Relaxed crystal structures

Mn3CoSb2Te2 (P2/m), relaxed in r2SCAN+rVV10:
{"group": "P2/m", "cell": {"a": 7.235, "b": 4.153, "c": 5.615, "beta": 90.36}, "sites": [["Co", "1a", 0, 0, 0], ["Mn", "1c", 0, 0, 0.5], ["Mn", "1e", 0.5, 0.5, 0], ["Mn", "1h", 0.5, 0.5, 0.5], ["Te", "2m", 0.3233, 0, 0.2449], ["Sb", "2n", 0.8454, 0.5, 0.2295]]}

CuMnTe2 (I-42d), relaxed in r2SCAN+rVV10:
{"group": "I-42d", "cell": {"a": 6.057, "c": 11.886}, "sites": [["Cu", "4a", 0, 0, 0], ["Mn", "4b", 0, 0, 0.5], ["Te", "8d", 0.2331, 0.25, 0.125]]}

Li2Cu3Mn5Te10 (P2), relaxed in r2SCAN+rVV10:
{"group": "P2", "cell": {"a": 9.599, "b": 6.154, "c": 9.565, "beta": 89.74}, "sites": [["Mn", "1a", 0, 0, 0], ["Mn", "2e", 0.2986, 0.5159, 0.1001], ["Mn", "2e", 0.1998, 0.0113, 0.4031], ["Li", "2e", 0.6019, 0.0197, 0.2072], ["Cu", "2e", 0.8991, 0.5116, 0.3055], ["Cu", "1d", 0.5, 0.5067, 0.5], ["Te", "2e", 0.0905, 0.2661, 0.2045], ["Te", "2e", 0.3996, 0.7528, 0.3095], ["Te", "2e", 0.7046, 0.2846, 0.4097], ["Te", "2e", 0.1961, 0.7487, 0.8903], ["Te", "1b", 0, 0.7485, 0.5], ["Te", "1c", 0.5, 0.2669, 0]]}

TlCuMn2Te4 (Cmcm), relaxed in r2SCAN+rVV10:
{"group": "Cmcm", "cell": {"a": 4.049, "b": 13.849, "c": 14.924}, "sites": [["Tl", "4c", 0, 0.1294, 0.25], ["Cu", "4c", 0, 0.8349, 0.25], ["Mn", "8f", 0, 0.3735, 0.0675], ["Te", "8f", 0, 0.74, 0.1027], ["Te", "4c", 0, 0.445, 0.25], ["Te", "4a", 0, 0, 0]]}

AgMnTe2 (P4/mmm), relaxed in r2SCAN+rVV10:
{"group": "P4/mmm", "cell": {"a": 4.094, "c": 5.793}, "sites": [["Mn", "1a", 0, 0, 0], ["Ag", "1d", 0.5, 0.5, 0.5], ["Te", "1c", 0.5, 0.5, 0], ["Te", "1b", 0, 0, 0.5]]}

AgMnTe2 (Fd-3m), relaxed in r2SCAN+rVV10:
{"group": "Fd-3m", "origin": 2, "cell": {"a": 11.559}, "sites": [["Mn", "16d", 0.5, 0.5, 0.5], ["Ag", "16c", 0, 0, 0], ["Te", "32e", 0.2548, 0.2548, 0.2548]]}

TlAgMn2Te4 (Imma), relaxed in r2SCAN+rVV10:
{"group": "Imma", "cell": {"a": 8.521, "b": 8.227, "c": 11.911}, "sites": [["Mn", "4a", 0, 0, 0], ["Mn", "4c", 0.25, 0.25, 0.25], ["Tl", "4b", 0, 0, 0.5], ["Ag", "4d", 0.25, 0.25, 0.75], ["Te", "8h", 0, 0.0064, 0.2357], ["Te", "8i", 0.2201, 0.25, 0.008]]}

TlCuMn2Te4 (Ima2), relaxed in r2SCAN+rVV10:
{"group": "Ima2", "cell": {"a": 8.23, "b": 11.959, "c": 8.568}, "sites": [["Mn", "4a", 0, 0, 0], ["Mn", "4b", 0.25, 0.2451, 0.2542], ["Tl", "4a", 0, 0, 0.4889], ["Cu", "4b", 0.25, 0.6723, 0.0924], ["Te", "8c", 0.0152, 0.2326, 0.0115], ["Te", "4b", 0.25, 0.0051, 0.2168], ["Te", "4b", 0.25, -0.0018, 0.7808]]}

TlCuMn2Te4 (Imma), relaxed in r2SCAN+rVV10:
{"group": "Imma", "cell": {"a": 8.592, "b": 8.257, "c": 12.137}, "sites": [["Mn", "4a", 0, 0, 0], ["Mn", "4c", 0.25, 0.25, 0.25], ["Tl", "4b", 0, 0, 0.5], ["Cu", "4e", 0, 0.25, 0.8534], ["Te", "8h", 0, 0.0219, 0.2446], ["Te", "8i", 0.2223, 0.25, 0.0053]]}

TlMn2AuTe4 (Imma), relaxed in r2SCAN+rVV10:
{"group": "Imma", "cell": {"a": 8.432, "b": 8.175, "c": 12.318}, "sites": [["Mn", "4a", 0, 0, 0], ["Mn", "4c", 0.25, 0.25, 0.25], ["Tl", "4b", 0, 0, 0.5], ["Au", "4d", 0.25, 0.25, 0.75], ["Te", "8h", 0, -0.0228, 0.2333], ["Te", "8i", 0.2214, 0.25, 0.0308]]}

TlAgMn2Te4 (I-4), relaxed in r2SCAN+rVV10:
{"group": "I-4", "cell": {"a": 6.385, "c": 12.742}, "sites": [["Tl", "2a", 0, 0, 0], ["Mn", "2b", 0, 0, 0.5], ["Mn", "2c", 0, 0.5, 0.25], ["Ag", "2d", 0, 0.5, 0.75], ["Te", "8g", 0.2337, 0.2427, 0.3709]]}

TlCuMn2Te4 (Imm2), relaxed in r2SCAN+rVV10:
{"group": "Imm2", "cell": {"a": 8.372, "b": 8.402, "c": 11.914}, "sites": [["Mn", "4d", 0, 0.2582, 0], ["Mn", "4c", 0.2473, 0, 0.2141], ["Tl", "4d", 0, 0.2479, 0.4891], ["Cu", "4c", 0.1518, 0, 0.742], ["Te", "4d", 0, 0.2105, 0.2295], ["Te", "4d", 0, 0.2863, 0.7636], ["Te", "4c", 0.2177, 0, -0.0344], ["Te", "4c", 0.2757, 0, 0.5432]]}
